Relaxed structures from a DFT study of Ga on Al's site at the threading mixed (a+c) dislocation in AlN (P63mc)

They can include metastable forms and reference structures, such as a clean host or a free molecule. Learned potentials proposed many of the starting structures, and made any amorphous part.

The defect in the dipole's cell (Al335GaN336), relaxed in r2SCAN:
672
Lattice="18.421 -18.8895 1.8583 18.7425 18.8895 -2.6399 0 0 9.9566" pbc="T T T"
N 22.89 11.659 -1.552
N 16.702 11.746 -1.477
Al 27.488 7.236 -1.411
N 19.826 11.746 -1.448
N 15.29 14.511 -1.376
Al 25.94 9.856 -1.274
N 18.453 14.43 -1.258
N 21.55 14.385 -1.289
Al 24.435 7.209 -1.083
Al 13.494 9.946 -1.146
Al 26.068 4.58 -1.044
Al 15.11 7.204 -0.998
Al 22.882 9.874 -1.005
Al 24.458 12.522 -1.026
N 20.376 17.102 -0.985
N 17.29 17.16 -0.98
Al 18.253 7.206 -0.885
Al 21.371 7.194 -0.911
Al 16.642 9.924 -0.944
Ga 19.784 9.895 -0.89
Al 15.134 12.662 -0.941
Al 27.891 2.032 -0.766
Al 16.834 4.511 -0.795
Al 19.959 4.516 -0.767
Al 23.039 4.517 -0.84
Al 18.289 12.613 -0.801
Al 21.406 12.58 -0.828
Al 34.483 0.984 -0.654
Al 31.401 1.25 -0.678
Al 24.849 1.85 -0.668
Al 18.684 1.816 -0.574
Al 21.772 1.817 -0.596
Al 16.94 15.341 -0.614
Al 20.057 15.288 -0.587
Al 29.573 -0.484 -0.516
Al 23.593 -0.88 -0.371
Al 26.664 -0.802 -0.376
N 31.872 4.677 -0.307
Al 18.891 18.012 -0.285
Al 25.462 -3.563 -0.094
Al 9.438 0.45 -0.072
Al 33.413 3.705 -0.099
N 30.388 -4.281 -0.01
N 7.095 4.415 -0.014
Al 28.651 -3.455 0.128
Al 6.547 0.776 0.051
Al 3.488 0.866 0.056
Al 27.194 -6.241 0.199
Al 13.18 -3.685 0.235
N 28.981 4.643 0.327
N 8.838 7.103 0.309
Al 5.429 3.537 0.387
N 10.376 4.271 0.484
N 27.439 7.25 0.469
N 10.409 9.922 0.468
Al 30.358 -6.123 0.556
N 8.715 -4.669 0.629
Al 8.62 3.433 0.603
N 25.897 9.881 0.611
Al 11.768 -6.375 0.707
Al 30.552 3.872 0.725
Al 7.197 6.208 0.704
N 11.966 7.119 0.659
N 7.17 -7.276 0.787
N 26.053 4.559 0.836
N 24.414 7.211 0.804
N 13.52 9.949 0.771
N 32.626 -1.583 0.896
Al 29.018 6.401 0.885
N 15.126 7.193 0.915
N 22.848 9.889 0.887
N 24.409 12.56 0.861
Al 10.258 -9.022 0.974
Al 10.271 -3.88 0.996
N 13.68 4.41 0.968
Al 10.364 6.125 1.048
N 18.268 7.209 1.019
N 21.365 7.201 0.984
Al 27.472 9.007 1.038
N 16.662 9.926 0.964
N 15.153 12.675 0.969
Al 32.22 -3.407 1.09
N 27.939 1.955 1.117
N 16.856 4.493 1.113
N 19.976 4.504 1.133
N 23.046 4.506 1.052
N 19.777 9.907 1.061
N 18.282 12.625 1.101
N 21.369 12.599 1.068
Al 8.743 -6.417 1.199
N 5.815 -4.575 1.16
N 31.422 1.389 1.218
N 24.875 1.822 1.231
Al 11.938 8.975 1.203
N 34.492 1.036 1.252
N 12.503 1.609 1.331
N 15.609 1.759 1.318
N 18.706 1.798 1.329
N 21.795 1.8 1.305
Al 25.982 6.347 1.307
N 20.009 15.322 1.314
N 16.902 15.362 1.291
N 29.551 -0.526 1.355
Al 27.622 3.746 1.391
Al 13.556 6.258 1.422
Al 24.408 8.985 1.367
Al 13.517 11.787 1.365
N 7.789 -1.971 1.495
N 20.531 -0.91 1.54
N 23.613 -0.901 1.528
N 26.673 -0.837 1.518
Al 12.162 3.437 1.544
Al 22.929 6.304 1.544
Al 15.074 9.024 1.462
Al 22.906 11.653 1.535
N 4.717 -1.834 1.598
N 11.32 -1.334 1.633
N 14.355 -0.999 1.638
N 17.444 -0.922 1.574
Al 34.252 -0.797 1.594
Al 24.617 3.632 1.644
Al 16.713 6.313 1.599
Al 19.839 6.311 1.635
Al 18.212 9.01 1.593
Al 21.336 8.987 1.563
Al 16.689 11.729 1.591
N 18.846 18.052 1.613
N 22.322 -14.388 1.71
N 19.205 -14.339 1.723
Al 7.378 -3.752 1.723
N 22.352 -3.619 1.745
Al 31.313 -0.508 1.746
Al 15.323 3.58 1.721
Al 19.824 11.698 1.657
Al 15.257 14.46 1.685
N 19.25 -3.616 1.762
N 25.486 -3.591 1.814
N 9.412 0.482 1.791
Al 18.453 3.612 1.779
Al 21.551 3.61 1.756
N 33.388 3.785 1.772
Al 18.433 14.397 1.814
Al 21.534 14.359 1.793
Al 18.831 -17.98 1.937
N 16.151 -14.27 1.88
N 20.934 -11.686 1.874
N 24.082 -11.734 1.935
N 22.553 -9.018 1.941
N 20.945 -6.317 1.884
N 24.071 -6.319 1.927
N 16.179 -3.637 1.868
N 6.556 0.816 1.941
Al 23.379 0.917 1.946
Al 26.479 0.997 1.885
Al 29.578 1.389 1.914
N 17.836 -11.644 1.972
N 19.433 -8.991 1.962
N 17.847 -6.31 1.966
Al 4.386 -3.643 1.973
N 28.672 -3.469 2.026
Al 14.13 0.831 2.013
N 3.506 0.896 1.955
Al 17.201 0.895 1.995
Al 20.288 0.904 1.981
Al 33.035 2.004 2.025
N 16.345 -8.98 2.132
N 25.698 -9.024 2.066
N 27.222 -6.256 2.109
N 13.155 -3.761 2.102
Al 17.274 17.121 2.094
Al 20.353 17.073 2.091
Al 20.729 -15.297 2.21
N 14.769 -11.608 2.245
N 14.781 -6.343 2.187
Al 19.024 -1.804 2.215
Al 22.11 -1.801 2.193
Al 25.202 -1.761 2.208
Al 28.296 -1.625 2.21
Al 11.172 0.52 2.178
Al 17.661 -15.259 2.289
Al 15.951 -1.827 2.287
Al 9.484 -1.49 2.332
Al 6.337 -1.02 2.275
Al 3.232 -0.925 2.327
N 5.451 3.572 2.294
Al 19.374 -12.581 2.45
Al 22.475 -12.617 2.426
N 13.269 -8.974 2.448
Al 20.822 -4.507 2.386
Al 23.944 -4.496 2.412
Al 12.901 -1.971 2.396
Al 20.986 -9.902 2.516
Al 19.41 -7.199 2.53
Al 22.512 -7.21 2.503
N 30.408 -6.129 2.479
Al 17.746 -4.507 2.458
N 8.633 3.435 2.493
N 30.416 3.708 2.496
Al 16.319 -12.536 2.639
Al 17.903 -9.879 2.62
Al 24.109 -9.928 2.562
Al 25.653 -7.192 2.611
N 11.717 -6.345 2.586
Al 27.122 -4.408 2.563
Al 8.189 1.591 2.648
N 7.225 6.226 2.614
N 11.727 -11.599 2.665
Al 16.348 -7.203 2.695
Al 14.722 -4.553 2.655
Al 5.106 1.742 2.652
Al 2.022 1.801 2.653
Al 27.249 -9.943 2.758
N 10.145 -3.664 2.767
Al 31.959 4.607 2.805
N 28.959 6.362 2.765
Al 14.842 -9.856 2.879
N 10.207 -8.997 2.855
Al 28.802 -7.115 2.873
N 27.425 8.981 2.922
Al 13.297 -12.485 3.036
Al 13.298 -7.21 3.01
N 32.166 -3.429 2.97
Al 7.099 4.375 3.049
N 10.419 6.126 2.97
N 8.688 -6.364 3.078
Al 11.704 -4.557 3.102
Al 30.428 -4.293 3.076
N 11.973 8.963 3.12
N 25.929 6.313 3.194
Al 11.79 -9.856 3.264
N 27.524 3.672 3.256
N 13.584 6.243 3.333
N 24.371 8.968 3.256
N 13.543 11.795 3.282
Al 10.263 -7.25 3.448
N 12.143 3.448 3.436
Al 29.091 4.619 3.444
N 22.89 6.28 3.438
Al 8.809 7.09 3.369
N 15.091 9.021 3.373
N 22.89 11.659 3.425
N 34.217 -0.762 3.486
N 24.553 3.59 3.536
N 16.709 6.298 3.504
N 19.815 6.293 3.534
N 18.213 9.01 3.494
N 21.315 8.981 3.457
Al 10.382 9.916 3.529
N 16.702 11.747 3.5
N 7.279 -3.667 3.59
N 31.293 -0.523 3.617
N 15.301 3.559 3.627
Al 10.422 4.298 3.569
Al 27.487 7.236 3.567
N 19.826 11.705 3.554
N 15.291 14.51 3.602
Al 8.832 -4.628 3.746
N 18.419 3.586 3.683
N 21.504 3.578 3.655
Al 11.949 7.128 3.719
Al 25.937 9.855 3.704
N 18.456 14.425 3.719
N 21.548 14.381 3.688
N 18.846 -17.946 3.838
N 23.33 0.878 3.847
N 26.431 0.951 3.787
N 29.534 1.329 3.804
Al 13.497 9.946 3.832
Al 7.217 -7.259 3.884
N 4.319 -3.599 3.865
N 14.103 0.796 3.909
N 17.166 0.862 3.895
N 20.244 0.871 3.882
N 33.022 2.052 3.905
Al 26.068 4.581 3.934
Al 24.433 7.21 3.896
Al 32.628 -1.65 3.967
Al 13.656 4.452 4.028
Al 15.111 7.205 3.981
Al 16.649 9.925 4.035
Al 22.876 9.875 3.975
Al 24.458 12.522 3.952
Al 15.135 12.661 4.038
N 20.377 17.1 3.993
N 17.291 17.158 3.998
N 20.746 -15.269 4.112
N 18.983 -1.837 4.115
N 22.072 -1.834 4.095
N 25.17 -1.801 4.11
N 28.257 -1.685 4.105
N 11.154 0.551 4.053
Al 23.038 4.519 4.138
Al 18.258 7.211 4.093
Al 21.367 7.199 4.066
Al 19.783 9.898 4.082
Al 21.403 12.574 4.149
N 17.666 -15.226 4.184
N 15.91 -1.865 4.183
N 9.426 -1.385 4.234
N 6.279 -0.967 4.178
N 3.178 -0.88 4.228
Al 27.891 2.033 4.212
Al 16.835 4.513 4.183
Al 19.959 4.517 4.211
Al 18.292 12.607 4.176
N 19.374 -12.56 4.347
N 22.488 -12.594 4.329
Al 5.828 -4.598 4.257
N 20.793 -4.529 4.286
N 23.928 -4.518 4.32
N 12.881 -2.025 4.276
Al 34.483 0.984 4.325
Al 31.401 1.25 4.3
Al 24.849 1.85 4.31
N 20.982 -9.893 4.416
N 19.386 -7.207 4.426
N 22.504 -7.217 4.407
N 17.704 -4.535 4.352
Al 12.503 1.673 4.402
Al 15.593 1.79 4.392
Al 18.684 1.817 4.404
Al 21.772 1.818 4.382
Al 16.942 15.338 4.364
Al 20.058 15.286 4.392
N 16.303 -12.511 4.525
N 17.882 -9.871 4.512
N 24.12 -9.922 4.47
N 25.663 -7.204 4.524
N 14.661 -4.588 4.54
N 27.121 -4.442 4.48
Al 29.573 -0.484 4.462
N 8.138 1.654 4.54
Al 17.363 -17.037 4.565
N 16.306 -7.216 4.584
Al 7.737 -2.045 4.594
Al 20.51 -0.892 4.617
Al 23.593 -0.88 4.607
Al 26.663 -0.802 4.603
N 1.978 1.843 4.552
N 5.064 1.788 4.552
N 27.277 -9.953 4.675
Al 4.687 -1.869 4.676
Al 11.29 -1.215 4.728
Al 14.342 -0.956 4.714
Al 17.428 -0.897 4.651
N 31.872 4.677 4.671
Al 18.891 18.011 4.693
Al 19.243 -14.372 4.806
Al 22.343 -14.417 4.784
N 14.804 -9.861 4.765
N 28.835 -7.133 4.791
Al 19.238 -3.598 4.84
Al 22.333 -3.6 4.819
N 13.253 -12.501 4.914
N 13.242 -7.237 4.894
Al 25.462 -3.563 4.884
Al 9.438 0.45 4.906
Al 33.413 3.706 4.88
Al 16.211 -14.309 4.973
Al 20.948 -11.698 4.952
Al 24.077 -11.746 5.003
Al 19.445 -8.989 5.044
Al 22.548 -9.015 5.016
Al 17.853 -6.296 5.049
Al 20.938 -6.304 4.961
Al 24.054 -6.304 4.999
N 11.621 -4.636 4.97
N 30.388 -4.281 4.968
Al 16.178 -3.61 4.953
Al 6.547 0.776 5.03
Al 3.488 0.866 5.035
N 7.095 4.415 4.965
Al 17.872 -11.658 5.058
N 11.743 -9.878 5.145
Al 25.679 -9.023 5.133
Al 28.651 -3.455 5.106
Al 16.373 -8.978 5.221
Al 27.194 -6.241 5.177
Al 13.181 -3.685 5.214
Al 14.825 -11.63 5.338
N 10.205 -7.28 5.328
Al 14.802 -6.323 5.281
N 28.981 4.642 5.305
N 8.838 7.103 5.287
Al 5.429 3.537 5.365
N 27.439 7.25 5.447
N 10.409 9.922 5.446
Al 13.313 -8.986 5.542
Al 30.358 -6.124 5.534
N 10.376 4.27 5.462
N 8.714 -4.669 5.607
Al 8.62 3.433 5.582
N 11.966 7.118 5.637
N 25.898 9.881 5.589
Al 11.768 -6.376 5.686
Al 30.552 3.872 5.703
Al 7.197 6.208 5.683
N 13.519 9.949 5.749
Al 11.788 -11.626 5.764
N 7.17 -7.276 5.765
N 26.054 4.559 5.814
N 24.414 7.211 5.782
N 24.41 12.56 5.84
N 32.626 -1.583 5.874
N 13.679 4.41 5.946
Al 29.018 6.401 5.863
N 15.126 7.193 5.894
N 16.658 9.928 5.939
N 22.853 9.89 5.864
N 15.153 12.676 5.948
Al 10.257 -9.022 5.952
Al 10.271 -3.881 5.974
N 23.047 4.505 6.03
Al 10.364 6.125 6.026
N 18.268 7.204 5.994
N 21.365 7.195 5.959
Al 27.472 9.007 6.016
N 19.777 9.905 5.984
N 21.372 12.6 6.042
N 5.814 -4.576 6.138
Al 32.221 -3.407 6.069
N 27.939 1.955 6.095
N 16.856 4.492 6.09
N 19.976 4.503 6.112
N 18.279 12.625 6.075
Al 8.742 -6.418 6.177
N 34.492 1.035 6.23
N 31.422 1.389 6.197
N 24.875 1.822 6.21
Al 11.938 8.975 6.181
N 29.552 -0.526 6.333
N 12.503 1.609 6.31
N 15.609 1.759 6.296
N 18.706 1.798 6.307
N 21.795 1.8 6.283
Al 25.982 6.346 6.285
Al 24.409 8.986 6.346
Al 13.517 11.787 6.343
N 20.009 15.32 6.293
N 16.903 15.361 6.269
Al 27.622 3.746 6.369
Al 13.556 6.258 6.4
Al 15.073 9.024 6.44
N 17.321 -16.995 6.462
N 7.789 -1.971 6.473
N 20.531 -0.91 6.519
N 23.613 -0.901 6.507
N 26.673 -0.837 6.496
Al 12.162 3.437 6.522
Al 22.929 6.304 6.522
Al 18.215 9.011 6.549
Al 21.334 8.987 6.518
Al 22.907 11.654 6.514
N 4.717 -1.836 6.576
N 11.32 -1.334 6.612
N 14.355 -0.999 6.616
N 17.444 -0.922 6.552
Al 34.253 -0.798 6.572
Al 24.617 3.631 6.622
Al 16.714 6.312 6.578
Al 19.839 6.31 6.614
Al 16.689 11.729 6.57
Al 19.824 11.694 6.615
N 18.846 18.051 6.591
N 22.322 -14.388 6.688
N 19.205 -14.339 6.702
Al 7.377 -3.752 6.702
N 19.25 -3.616 6.74
N 22.352 -3.619 6.723
Al 31.313 -0.508 6.725
Al 15.323 3.579 6.699
Al 21.552 3.609 6.734
Al 15.257 14.46 6.663
N 16.179 -3.637 6.847
N 25.486 -3.591 6.792
N 9.412 0.482 6.769
Al 18.453 3.611 6.757
N 33.388 3.785 6.75
Al 18.433 14.396 6.793
Al 21.535 14.358 6.772
Al 18.831 -17.979 6.915
N 16.151 -14.27 6.858
N 20.934 -11.686 6.852
N 24.082 -11.734 6.913
N 17.836 -11.644 6.95
N 19.433 -8.991 6.941
N 22.553 -9.018 6.92
N 17.847 -6.31 6.944
N 20.945 -6.317 6.862
N 24.071 -6.319 6.905
N 6.555 0.816 6.92
N 3.506 0.896 6.933
Al 23.379 0.917 6.924
Al 26.479 0.997 6.863
Al 29.578 1.389 6.893
N 25.698 -9.024 7.044
Al 4.385 -3.645 6.951
N 28.672 -3.469 7.005
Al 14.13 0.831 6.991
Al 17.201 0.895 6.974
Al 20.288 0.904 6.959
Al 33.035 2.004 7.003
N 16.345 -8.98 7.11
N 27.222 -6.256 7.087
N 13.155 -3.761 7.081
Al 17.274 17.121 7.073
Al 20.353 17.072 7.069
Al 20.729 -15.297 7.188
N 14.769 -11.608 7.223
N 14.781 -6.343 7.165
Al 19.024 -1.804 7.194
Al 22.11 -1.801 7.172
Al 25.202 -1.761 7.187
Al 28.296 -1.625 7.188
Al 11.172 0.52 7.156
Al 17.661 -15.259 7.267
Al 15.951 -1.827 7.265
Al 9.485 -1.492 7.311
Al 6.337 -1.02 7.253
Al 3.232 -0.926 7.306
N 5.451 3.572 7.272
Al 19.374 -12.581 7.428
Al 22.475 -12.617 7.404
N 13.269 -8.974 7.426
Al 17.746 -4.507 7.437
Al 20.822 -4.507 7.364
Al 23.944 -4.496 7.39
Al 12.901 -1.971 7.375
Al 20.986 -9.902 7.494
Al 24.109 -9.928 7.54
Al 19.41 -7.199 7.508
Al 22.512 -7.21 7.481
N 30.407 -6.129 7.457
Al 27.122 -4.408 7.541
N 8.633 3.435 7.471
N 30.416 3.708 7.474
Al 16.319 -12.536 7.617
N 11.727 -11.599 7.644
Al 17.903 -9.879 7.598
Al 25.653 -7.192 7.589
N 11.717 -6.345 7.565
Al 14.722 -4.553 7.634
Al 8.189 1.591 7.627
Al 5.106 1.741 7.631
Al 2.022 1.801 7.631
N 7.225 6.226 7.592
Al 27.249 -9.943 7.736
Al 16.348 -7.203 7.673
N 10.145 -3.663 7.745
N 28.959 6.362 7.744
N 10.207 -8.997 7.833
Al 31.96 4.607 7.784
Al 14.842 -9.856 7.857
Al 28.802 -7.115 7.851
N 32.166 -3.429 7.948
N 10.419 6.126 7.949
N 27.427 8.981 7.9
Al 13.297 -12.485 8.014
Al 13.298 -7.21 7.988
Al 7.099 4.375 8.027
N 8.688 -6.364 8.056
Al 11.704 -4.556 8.08
Al 30.428 -4.293 8.054
N 11.971 8.963 8.098
Al 11.79 -9.856 8.242
N 27.524 3.672 8.234
N 25.93 6.312 8.172
N 24.376 8.968 8.235
N 13.583 6.242 8.311
Al 8.809 7.09 8.348
N 13.543 11.795 8.26
Al 10.263 -7.25 8.426
N 12.143 3.448 8.415
Al 29.092 4.618 8.422
N 22.892 6.275 8.417
N 15.086 9.02 8.351
N 18.177 8.989 8.445
N 21.348 8.961 8.407
N 34.217 -0.762 8.464
N 24.554 3.589 8.514
Al 10.422 4.297 8.547
N 16.706 6.294 8.483
N 19.815 6.294 8.515
Al 10.381 9.916 8.508
N 7.279 -3.667 8.568
N 31.293 -0.523 8.595
N 15.3 3.557 8.606
N 21.504 3.577 8.633
Al 8.833 -4.627 8.724
N 18.419 3.585 8.661
Al 11.948 7.128 8.697
N 18.847 -17.947 8.816
N 4.319 -3.6 8.843
N 23.33 0.878 8.826
N 26.431 0.951 8.766
N 29.534 1.329 8.782
Al 7.218 -7.259 8.862
Al 32.628 -1.65 8.945
N 14.102 0.796 8.887
N 17.165 0.861 8.873
N 20.244 0.87 8.86
N 33.023 2.052 8.883
N 11.153 0.55 9.032
Al 13.656 4.452 9.007
N 20.746 -15.27 9.091
N 18.983 -1.838 9.093
N 22.072 -1.834 9.073
N 25.17 -1.801 9.088
N 28.258 -1.685 9.083
N 17.666 -15.226 9.163
Al 5.828 -4.598 9.235
N 15.91 -1.865 9.161
N 9.426 -1.385 9.213
N 6.279 -0.967 9.156
N 3.178 -0.88 9.206
N 19.374 -12.56 9.325
N 22.488 -12.594 9.307
N 17.704 -4.535 9.331
N 20.793 -4.529 9.264
N 23.928 -4.518 9.298
N 12.881 -2.026 9.254
N 20.981 -9.893 9.394
N 24.12 -9.923 9.448
N 19.386 -7.207 9.404
N 22.504 -7.217 9.385
Al 12.503 1.673 9.38
Al 15.592 1.789 9.371
Al 17.363 -17.037 9.543
N 16.303 -12.511 9.503
N 17.882 -9.871 9.49
N 25.663 -7.204 9.503
N 14.661 -4.588 9.518
N 27.121 -4.442 9.458
N 8.138 1.654 9.518
N 1.978 1.843 9.531
N 5.064 1.788 9.53
N 16.306 -7.216 9.562
Al 7.737 -2.045 9.572
Al 17.428 -0.898 9.63
Al 20.51 -0.892 9.596
N 27.276 -9.953 9.653
N 14.804 -9.861 9.743
Al 4.687 -1.869 9.653
Al 11.29 -1.215 9.706
Al 14.341 -0.957 9.692
Al 19.243 -14.372 9.784
Al 22.343 -14.417 9.762
N 28.834 -7.133 9.77
Al 19.237 -3.598 9.819
Al 22.333 -3.6 9.797
N 13.253 -12.501 9.892
Al 20.948 -11.698 9.93
N 13.242 -7.237 9.873
Al 20.938 -6.304 9.94
N 11.621 -4.636 9.948
Al 16.178 -3.61 9.931
Al 16.211 -14.309 9.951
Al 17.872 -11.659 10.036
Al 24.077 -11.746 9.982
Al 19.445 -8.989 10.022
Al 22.548 -9.015 9.994
Al 17.853 -6.296 10.028
Al 24.054 -6.304 9.978
N 11.743 -9.878 10.124
Al 25.678 -9.023 10.111
Al 16.373 -8.978 10.199
Al 14.825 -11.63 10.317
N 10.206 -7.28 10.306
Al 14.803 -6.323 10.259
Al 13.313 -8.986 10.521
Al 11.788 -11.626 10.742
N 17.321 -16.995 11.441
